Relaxed structures: P213 RuSi(100) on R-3m BaGeF6(01-12)

3 cells of RuSi(100) on 2 of BaGeF6(01-12), with [010] along [01-1-1]; the film is strained by +3.1% and +2.4% in the plane and −2.6% along its normal. The learned potential PET-MAD placed the film on the substrate, for up to three pairs of terminations. DFT then relaxed up to 6 Å on each side of the interface, with the rest of the substrate held and the rest of the film rigid, and the same atoms of each slab alone.

The interface (12 Ba, 72 F, 12 Ge, 60 Ru and 60 Si atoms), relaxed in r2SCAN+rVV10:
216
Lattice="4.8121 0 0 0 14.5416 0 0 0 56" pbc="T T F"
F 2.987 7.266 7.291
F 2.987 14.536 7.291
F 0.084 1.364 8.336
F 0.079 5.893 8.338
F 0.084 8.635 8.336
F 0.079 13.164 8.338
Ge 3.819 7.266 8.816
Ge 3.819 14.537 8.816
Ba 1.457 3.631 9.055
Ba 1.457 10.902 9.055
F 2.65 1.253 9.522
F 2.65 6.013 9.53
F 2.65 8.524 9.522
F 2.65 13.284 9.53
F 3.799 3.633 10.365
F 3.799 10.904 10.365
F 4.565 7.268 10.487
F 4.565 14.539 10.487
F 0.845 4.873 11.449
F 0.845 12.144 11.449
F 0.846 2.394 11.453
F 0.846 9.665 11.453
Ba 2.1 0 11.955
Ba 2.1 7.271 11.955
Ge 4.5 3.634 12.051
Ge 4.5 10.905 12.051
F 3.338 2.392 12.605
F 3.338 4.878 12.602
F 3.338 9.662 12.605
F 3.338 12.149 12.602
F 4.441 0 13.469
F 4.441 7.271 13.469
F 0.419 3.635 13.689
F 0.419 10.906 13.689
F 1.523 1.254 14.531
F 1.523 6.017 14.531
F 1.523 8.525 14.531
F 1.523 13.288 14.531
Ge 0.364 0 15.118
Ba 2.77 3.635 15.118
Ge 0.364 7.271 15.118
Ba 2.77 10.906 15.118
F 4.017 1.254 15.705
F 4.017 6.017 15.705
F 4.017 8.525 15.705
F 4.017 13.288 15.705
F 0.309 3.635 16.548
F 0.309 10.906 16.548
F 1.099 0 16.767
F 1.099 7.271 16.767
F 2.204 2.381 17.61
F 2.204 4.889 17.61
F 2.204 9.652 17.61
F 2.204 12.16 17.61
Ba 3.451 0 18.197
Ge 1.045 3.635 18.197
Ba 3.451 7.271 18.197
Ge 1.045 10.906 18.197
F 4.698 2.381 18.784
F 4.698 4.889 18.784
F 4.698 9.652 18.784
F 4.698 12.16 18.784
F 0.99 0 19.626
F 0.99 7.271 19.626
F 1.78 3.635 19.846
F 1.78 10.906 19.846
F 2.901 1.226 20.697
F 2.83 5.997 20.725
F 2.87 8.489 20.748
F 2.871 13.283 20.696
Ba 4.146 3.649 21.241
Ge 1.691 7.256 21.302
Ba 4.136 10.883 21.293
Ge 1.721 14.536 21.27
F 0.599 1.273 21.843
F 0.55 13.3 21.837
F 0.493 6.048 21.869
F 0.555 8.508 21.899
F 1.667 3.808 22.716
F 1.653 10.819 22.784
F 2.404 14.517 22.946
F 2.402 7.213 22.99
F 3.54 2.336 23.469
F 3.603 12.149 23.557
F 3.56 9.633 23.838
F 3.668 4.809 23.866
Ge 2.454 3.529 24.299
Ba 4.705 14.514 24.293
Ba 4.787 7.29 24.437
Ge 2.457 10.991 24.397
F 1.334 2.227 24.736
F 1.385 12.36 24.801
F 1.48 4.787 25.135
F 1.343 9.751 25.133
F 3.478 3.124 25.773
F 3.414 11.197 25.857
Ru 1.218 9.288 27.48
Si 3.727 3.771 27.579
Ru 1.219 4.569 27.572
Si 3.648 8.467 27.584
Si 3.655 13.541 27.606
Ru 1.197 14.209 27.564
Si 1.141 2.095 28.215
Si 1.152 6.934 28.169
Si 1.118 11.779 28.279
Ru 3.67 6.052 28.415
Ru 3.672 10.798 28.437
Ru 3.686 1.225 28.469
Ru 2.58 3.532 29.699
Si 0.28 4.58 29.737
Ru 2.556 8.326 29.697
Si 0.303 9.361 29.699
Ru 2.604 13.189 29.701
Si 0.288 14.231 29.731
Si 2.724 1.317 30.612
Si 2.747 6.117 30.588
Si 2.747 10.974 30.59
Ru 0.159 2.344 30.74
Ru 0.151 7.179 30.741
Ru 0.171 12.011 30.729
Ru 1.295 4.759 31.909
Ru 1.289 9.604 31.897
Ru 1.29 14.451 31.901
Si 3.547 3.736 32.027
Si 3.534 8.582 32.023
Si 3.54 13.423 32.021
Si 1.125 2.123 32.881
Si 1.125 6.97 32.881
Si 1.125 11.817 32.881
Ru 3.705 1.096 33.008
Ru 3.705 5.943 33.008
Ru 3.705 10.79 33.008
Ru 2.554 3.517 34.191
Ru 2.554 8.365 34.191
Ru 2.554 13.212 34.191
Si 0.326 4.549 34.313
Si 0.326 9.397 34.313
Si 0.326 14.244 34.313
Si 2.731 1.296 35.171
Si 2.731 6.144 35.171
Si 2.731 10.991 35.171
Ru 0.148 2.331 35.294
Ru 0.148 7.178 35.294
Ru 0.148 12.025 35.294
Ru 1.298 4.747 36.477
Ru 1.298 9.594 36.477
Ru 1.298 14.441 36.477
Si 3.527 3.723 36.603
Si 3.527 8.57 36.603
Si 3.527 13.417 36.603
Si 1.125 2.123 37.457
Si 1.125 6.97 37.457
Si 1.125 11.817 37.457
Ru 3.705 1.096 37.584
Ru 3.705 5.943 37.584
Ru 3.705 10.79 37.584
Ru 2.554 3.517 38.768
Ru 2.554 8.365 38.768
Ru 2.554 13.212 38.768
Si 0.326 4.549 38.89
Si 0.326 9.397 38.89
Si 0.326 14.244 38.89
Si 2.731 1.296 39.748
Si 2.731 6.144 39.748
Si 2.731 10.991 39.748
Ru 0.148 2.331 39.871
Ru 0.148 7.178 39.871
Ru 0.148 12.025 39.871
Ru 1.298 4.747 41.054
Ru 1.298 9.594 41.054
Ru 1.298 14.441 41.054
Si 3.527 3.723 41.179
Si 3.527 8.57 41.179
Si 3.527 13.417 41.179
Si 1.125 2.123 42.034
Si 1.125 6.97 42.034
Si 1.125 11.817 42.034
Ru 3.705 1.096 42.161
Ru 3.705 5.943 42.161
Ru 3.705 10.79 42.161
Ru 2.554 3.517 43.345
Ru 2.554 8.365 43.345
Ru 2.554 13.212 43.345
Si 0.326 4.549 43.467
Si 0.326 9.397 43.467
Si 0.326 14.244 43.467
Si 2.717 1.307 44.312
Si 2.717 6.154 44.312
Si 2.717 11.001 44.312
Ru 0.163 2.333 44.448
Ru 0.163 7.18 44.448
Ru 0.163 12.027 44.448
Ru 1.289 4.74 45.624
Ru 1.289 9.587 45.624
Ru 1.289 14.435 45.624
Si 3.519 3.708 45.747
Si 3.519 8.555 45.747
Si 3.519 13.402 45.747
Ru 3.646 1.086 46.627
Si 1.168 2.139 46.611
Ru 3.646 5.934 46.627
Si 1.168 6.986 46.611
Ru 3.646 10.781 46.627
Si 1.168 11.834 46.611
Ru 2.605 3.624 47.933
Ru 2.605 8.471 47.933
Ru 2.605 13.318 47.933
Si 0.304 4.504 48.087
Si 0.304 9.351 48.087
Si 0.304 14.198 48.087
Si 2.533 1.266 48.739
Si 2.533 6.113 48.739
Si 2.533 10.961 48.739
Ru 0.229 2.067 48.762
Ru 0.229 6.914 48.762
Ru 0.229 11.761 48.762

The strained slab of P213 RuSi(100) alone (60 Ru and 60 Si atoms), relaxed in r2SCAN+rVV10:
120
Lattice="4.8121 0 0 0 14.5416 0 0 0 34.56" pbc="T T F"
Ru 1.211 4.472 6.636
Ru 1.211 9.319 6.636
Ru 1.211 14.167 6.636
Si 3.663 3.75 6.679
Si 3.663 8.598 6.679
Si 3.663 13.445 6.679
Si 1.205 2.048 7.328
Si 1.204 6.896 7.328
Si 1.204 11.743 7.328
Ru 3.719 1.187 7.538
Ru 3.719 6.034 7.538
Ru 3.719 10.881 7.538
Ru 2.617 3.498 8.81
Si 0.321 4.523 8.818
Ru 2.617 8.345 8.81
Si 0.321 9.37 8.818
Ru 2.617 13.192 8.81
Si 0.321 14.217 8.818
Si 2.78 1.282 9.703
Si 2.78 6.129 9.703
Si 2.78 10.976 9.703
Ru 0.193 2.325 9.84
Ru 0.193 7.173 9.84
Ru 0.193 12.02 9.84
Ru 1.32 4.755 11.004
Ru 1.32 9.603 11.004
Ru 1.32 14.45 11.004
Si 3.573 3.731 11.13
Si 3.572 8.578 11.13
Si 3.573 13.425 11.13
Si 1.155 2.119 11.985
Si 1.155 6.967 11.985
Si 1.155 11.814 11.985
Ru 3.734 1.093 12.112
Ru 3.734 5.94 12.112
Ru 3.734 10.787 12.112
Ru 2.584 3.514 13.295
Ru 2.584 8.362 13.295
Ru 2.584 13.209 13.295
Si 0.356 4.546 13.418
Si 0.356 9.394 13.418
Si 0.356 14.241 13.418
Si 2.76 1.293 14.275
Si 2.76 6.141 14.275
Si 2.76 10.988 14.275
Ru 0.178 2.328 14.399
Ru 0.178 7.175 14.399
Ru 0.178 12.022 14.399
Ru 1.328 4.744 15.582
Ru 1.328 9.591 15.582
Ru 1.328 14.438 15.582
Si 3.557 3.72 15.707
Si 3.557 8.567 15.707
Si 3.557 13.414 15.707
Si 1.155 2.119 16.562
Si 1.155 6.967 16.562
Si 1.155 11.814 16.562
Ru 3.734 1.093 16.689
Ru 3.734 5.94 16.689
Ru 3.734 10.787 16.689
Ru 2.584 3.514 17.872
Ru 2.584 8.362 17.872
Ru 2.584 13.209 17.872
Si 0.356 4.546 17.995
Si 0.356 9.394 17.995
Si 0.356 14.241 17.995
Si 2.76 1.293 18.852
Si 2.76 6.141 18.852
Si 2.76 10.988 18.852
Ru 0.178 2.328 18.976
Ru 0.178 7.175 18.976
Ru 0.178 12.022 18.976
Ru 1.328 4.744 20.158
Ru 1.328 9.591 20.158
Ru 1.328 14.438 20.158
Si 3.557 3.72 20.284
Si 3.557 8.567 20.284
Si 3.557 13.414 20.284
Si 1.155 2.119 21.139
Si 1.155 6.967 21.139
Si 1.155 11.814 21.139
Ru 3.734 1.093 21.266
Ru 3.734 5.94 21.266
Ru 3.734 10.787 21.266
Ru 2.584 3.514 22.449
Ru 2.584 8.362 22.449
Ru 2.584 13.209 22.449
Si 0.356 4.546 22.572
Si 0.356 9.394 22.572
Si 0.356 14.241 22.572
Si 2.747 1.304 23.417
Si 2.747 6.151 23.417
Si 2.747 10.998 23.417
Ru 0.192 2.329 23.553
Ru 0.192 7.177 23.553
Ru 0.192 12.024 23.553
Ru 1.319 4.737 24.728
Ru 1.319 9.584 24.728
Ru 1.319 14.432 24.728
Si 3.549 3.705 24.851
Si 3.549 8.552 24.851
Si 3.549 13.399 24.851
Ru 3.676 1.083 25.731
Si 1.198 2.136 25.715
Ru 3.676 5.931 25.731
Si 1.198 6.983 25.715
Ru 3.676 10.778 25.731
Si 1.198 11.83 25.715
Ru 2.635 3.621 27.037
Ru 2.635 8.468 27.037
Ru 2.635 13.316 27.037
Si 0.334 4.501 27.191
Si 0.334 9.348 27.191
Si 0.334 14.195 27.191
Si 2.563 1.263 27.843
Si 2.563 6.11 27.843
Si 2.563 10.958 27.843
Ru 0.259 2.064 27.866
Ru 0.259 6.911 27.866
Ru 0.259 11.758 27.866
